Relaxed surfaces of Tb3Cu4Sn4 (Immm)

Miller indices refer to the conventional cell with roughly a = 4.5 Å, b = 6.9 Å, c = 14.7 Å. A slab's termination, or an adsorbate's site, needn't be the most stable one. Unless it was free, the lattice is the bulk crystal's, which may come from another functional.

A (011) slab (8 Cu, 8 Sn and 6 Tb atoms), relaxed in RPBE:
22
Lattice="4.5336 0 0 2.2668 8.2564 0 0 0 26.4617" pbc="T T F"
Sn 2.267 1.945 7.745
Tb 2.267 8.011 7.988
Cu 2.267 4.454 8.432
Sn 4.534 5.958 8.734
Cu 2.267 0.305 9.931
Tb 4.534 2.954 9.852
Cu 2.267 6.008 10.324
Sn 4.534 0.156 11.442
Sn 2.267 3.892 11.92
Cu 2.267 1.282 12.358
Tb 4.534 6.294 12.403
Tb 4.534 2.746 14.059
Cu 2.267 7.759 14.104
Sn 2.267 5.149 14.541
Sn 2.267 0.628 15.02
Cu 2.267 3.033 16.138
Cu 4.534 0.479 16.531
Tb 4.534 6.086 16.61
Sn 4.534 3.082 17.728
Cu 2.267 4.586 18.029
Tb 2.267 1.029 18.474
Sn 2.267 7.095 18.717

A (011) slab with C added as an adsorbate (1 C, 16 Cu, 16 Sn and 12 Tb atoms), relaxed in RPBE with the first 30 atoms held:
45
Lattice="2.2668 8.2564 0 -9.0671 0 0 0 0 26.4617" pbc="T T F"
Sn -6.8 1.945 6.495
Sn -2.267 1.945 6.495
Tb -6.8 8.011 6.738
Tb -2.267 8.011 6.738
Cu -6.8 4.454 7.182
Cu -2.267 4.454 7.182
Sn -4.534 5.958 7.484
Sn 0 5.958 7.484
Tb -4.534 2.954 8.602
Tb 0 2.954 8.602
Cu -6.8 0.305 8.681
Cu -2.267 0.305 8.681
Cu -6.8 6.008 9.074
Cu -2.267 6.008 9.074
Sn -4.534 0.156 10.192
Sn 0 0.156 10.192
Sn -6.8 3.892 10.67
Sn -2.267 3.892 10.67
Cu -6.8 1.282 11.108
Cu -2.267 1.282 11.108
Tb -4.534 6.294 11.153
Tb 0 6.294 11.153
Tb -4.534 2.746 12.809
Tb 0 2.746 12.809
Cu -6.8 7.759 12.854
Cu -2.267 7.759 12.854
Sn -6.8 5.149 13.291
Sn -2.267 5.149 13.291
Sn -6.8 0.628 13.77
Sn -2.267 0.628 13.77
Cu -6.804 3.029 14.898
Cu -2.27 3.023 14.887
Cu -0.002 0.427 15.276
Cu -4.528 0.579 15.269
Tb -4.59 6.106 15.309
Tb 0.048 6.08 15.305
Sn -4.54 3.141 16.54
Sn 0.001 3.116 16.479
Cu -6.818 4.543 16.83
Cu -2.244 4.511 16.803
Tb -6.892 1.031 17.279
C -4.533 1.044 17.334
Tb -2.178 1.025 17.291
Sn -2.267 7.065 17.38
Sn -6.798 7.038 17.479

A (011) slab with C added as an adsorbate (1 C, 16 Cu, 16 Sn and 12 Tb atoms), relaxed in RPBE with the first 30 atoms held:
45
Lattice="2.2668 8.2564 0 -9.0671 0 0 0 0 26.4617" pbc="T T F"
Sn -6.8 1.945 6.495
Sn -2.267 1.945 6.495
Tb -6.8 8.011 6.738
Tb -2.267 8.011 6.738
Cu -6.8 4.454 7.182
Cu -2.267 4.454 7.182
Sn -4.534 5.958 7.484
Sn 0 5.958 7.484
Tb -4.534 2.954 8.602
Tb 0 2.954 8.602
Cu -6.8 0.305 8.681
Cu -2.267 0.305 8.681
Cu -6.8 6.008 9.074
Cu -2.267 6.008 9.074
Sn -4.534 0.156 10.192
Sn 0 0.156 10.192
Sn -6.8 3.892 10.67
Sn -2.267 3.892 10.67
Cu -6.8 1.282 11.108
Cu -2.267 1.282 11.108
Tb -4.534 6.294 11.153
Tb 0 6.294 11.153
Tb -4.534 2.746 12.809
Tb 0 2.746 12.809
Cu -6.8 7.759 12.854
Cu -2.267 7.759 12.854
Sn -6.8 5.149 13.291
Sn -2.267 5.149 13.291
Sn -6.8 0.628 13.77
Sn -2.267 0.628 13.77
Cu -6.791 3.035 14.849
Cu -2.276 3.039 14.872
Cu -4.519 0.473 15.317
Cu -0.013 0.454 15.317
Tb -4.534 6.088 15.345
Tb -0.004 6.08 15.317
Sn -4.509 3.077 16.448
Sn -0.024 3.092 16.441
Cu -6.828 4.573 16.713
Cu -2.243 4.578 16.746
Tb -2.267 1.038 17.189
Tb -6.803 1.175 17.289
C -4.536 7.184 17.406
Sn -6.744 7.037 17.618
Sn -2.325 7.044 17.62
